Relaxed crystal structures

GdMo2SbO9 (C2/c), relaxed in r2SCAN:
{"group": "C2/c", "cell": {"a": 12.986, "b": 14.241, "c": 10.791, "beta": 123.8}, "sites": [["Gd", "4e", 0, 0.1253, 0.25], ["Gd", "4e", 0, 0.6725, 0.25], ["Mo", "8f", 0.1537, 0.1063, 0.0272], ["Mo", "8f", 0.2468, 0.1876, 0.6965], ["Sb", "8f", 0.1348, 0.4835, 0.5353], ["O", "8f", 0.0182, 0.4421, 0.6003], ["O", "8f", 0.0797, 0.0156, 0.8999], ["O", "8f", 0.084, 0.2131, 0.9368], ["O", "8f", 0.1196, 0.2626, 0.2755], ["O", "8f", 0.1371, 0.0877, 0.1772], ["O", "8f", 0.1406, 0.1638, 0.5075], ["O", "8f", 0.18, 0.2677, 0.7557], ["O", "8f", 0.1886, 0.4085, 0.9246], ["O", "8f", 0.2107, 0.4222, 0.1999]]}

AgSbO3 (Fd-3m), relaxed in r2SCAN:
{"group": "Fd-3m", "origin": 2, "cell": {"a": 10.285}, "sites": [["Sb", "16c", 0, 0, 0], ["Ag", "16d", 0.5, 0.5, 0.5], ["O", "48f", 0.3243, 0.125, 0.125]]}

Ag2SbTeO7 (Imma), relaxed in r2SCAN:
{"group": "Imma", "cell": {"a": 7.317, "b": 7.286, "c": 10.336}, "sites": [["Sb", "4a", 0, 0, 0], ["Te", "4c", 0.25, 0.25, 0.25], ["Ag", "4b", 0, 0, 0.5], ["Ag", "4d", 0.25, 0.25, 0.75], ["O", "4e", 0, 0.25, 0.9288], ["O", "4e", 0, 0.25, 0.3171], ["O", "4e", 0, 0.25, 0.6245], ["O", "16j", 0.1972, 0.441, 0.1268]]}

AgCdSb2O7 (Imma), relaxed in r2SCAN:
{"group": "Imma", "cell": {"a": 7.312, "b": 7.234, "c": 10.278}, "sites": [["Sb", "4a", 0, 0, 0], ["Sb", "4c", 0.25, 0.25, 0.25], ["Ag", "4b", 0, 0, 0.5], ["Cd", "4d", 0.25, 0.25, 0.75], ["O", "4e", 0, 0.25, 0.9252], ["O", "4e", 0, 0.25, 0.3221], ["O", "4e", 0, 0.25, 0.6206], ["O", "16j", 0.1962, 0.4505, 0.1263]]}

AgCdSb2O7 (P-4m2), relaxed in r2SCAN:
{"group": "P-4m2", "cell": {"a": 7.27, "c": 10.286}, "sites": [["Ag", "4j", 0.2505, 0, 0.1235], ["Cd", "4k", 0.2531, 0.5, 0.6257], ["Sb", "4j", 0.25, 0, 0.6251], ["Sb", "4k", 0.25, 0.5, 0.1247], ["O", "1a", 0, 0, 0], ["O", "1c", 0.5, 0.5, 0.5], ["O", "2g", 0, 0.5, 0.7569], ["O", "2e", 0, 0, 0.3026], ["O", "2f", 0.5, 0.5, 0.1987], ["O", "2g", 0, 0.5, 0.4518], ["O", "2g", 0, 0.5, 0.0549], ["O", "4i", 0.1987, 0.1987, 0.5], ["O", "4h", 0.3019, 0.3019, 0], ["O", "8l", 0.2004, 0.3034, 0.2523]]}

AgCdSb2O7 (R3m), relaxed in r2SCAN:
{"group": "R3m", "cell": {"a": 7.271, "c": 35.637}, "sites": [["Ag", "3a", 0, 0, 0], ["Ag", "9b", 0.8335, 0.1665, 0.9166], ["Cd", "3a", 0, 0, 0.4985], ["Cd", "9b", 0.835, 0.165, 0.4152], ["Sb", "3a", 0, 0, 0.2492], ["Sb", "3a", 0, 0, 0.7492], ["Sb", "9b", 0.8334, 0.1666, 0.166], ["Sb", "9b", 0.8333, 0.1667, 0.6657], ["O", "3a", 0, 0, 0.9388], ["O", "3a", 0, 0, 0.5629], ["O", "3a", 0, 0, 0.0599], ["O", "3a", 0, 0, 0.4365], ["O", "9b", 0.8679, 0.1321, 0.2196], ["O", "9b", 0.8677, 0.1323, 0.7199], ["O", "9b", 0.8685, 0.1315, 0.3454], ["O", "9b", 0.8664, 0.1336, 0.844], ["O", "9b", 0.7997, 0.2003, 0.1118], ["O", "9b", 0.7982, 0.2018, 0.6122], ["O", "9b", 0.7989, 0.2011, 0.4866], ["O", "9b", 0.7993, 0.2007, 0.9875]]}

Sr2CoSbO6 (P-1), relaxed in r2SCAN:
{"group": "P-1", "cell": {"a": 5.525, "b": 5.559, "c": 5.564, "alpha": 118.73, "beta": 91.88, "gamma": 118.47}, "sites": [["Sr", "2i", 0.2518, 0.5027, 0.7531], ["Co", "1a", 0, 0, 0], ["Sb", "1f", 0.5, 0, 0.5], ["O", "2i", 0.2049, 0.9613, 0.6935], ["O", "2i", 0.2751, 0.0035, 0.213], ["O", "2i", 0.2754, 0.5128, 0.234]]}

AgCdSb2O7 (Imma), relaxed in r2SCAN:
{"group": "Imma", "cell": {"a": 7.252, "b": 10.31, "c": 7.256}, "sites": [["Ag", "4a", 0, 0, 0], ["Cd", "4d", 0.25, 0.25, 0.75], ["Sb", "4c", 0.25, 0.25, 0.25], ["Sb", "4b", 0, 0, 0.5], ["O", "4e", 0, 0.25, 0.1537], ["O", "8h", 0, 0.4044, 0.7434], ["O", "16j", 0.2044, 0.3809, 0.4407]]}

AgCdSb2O7 (Imma), relaxed in r2SCAN:
{"group": "Imma", "cell": {"a": 7.148, "b": 10.109, "c": 7.593}, "sites": [["Cd", "4a", 0, 0, 0], ["Ag", "4d", 0.25, 0.25, 0.75], ["Sb", "4c", 0.25, 0.25, 0.25], ["Sb", "4b", 0, 0, 0.5], ["O", "4e", 0, 0.25, 0.1532], ["O", "8h", 0, 0.3952, 0.7325], ["O", "16j", 0.2076, 0.3867, 0.4275]]}
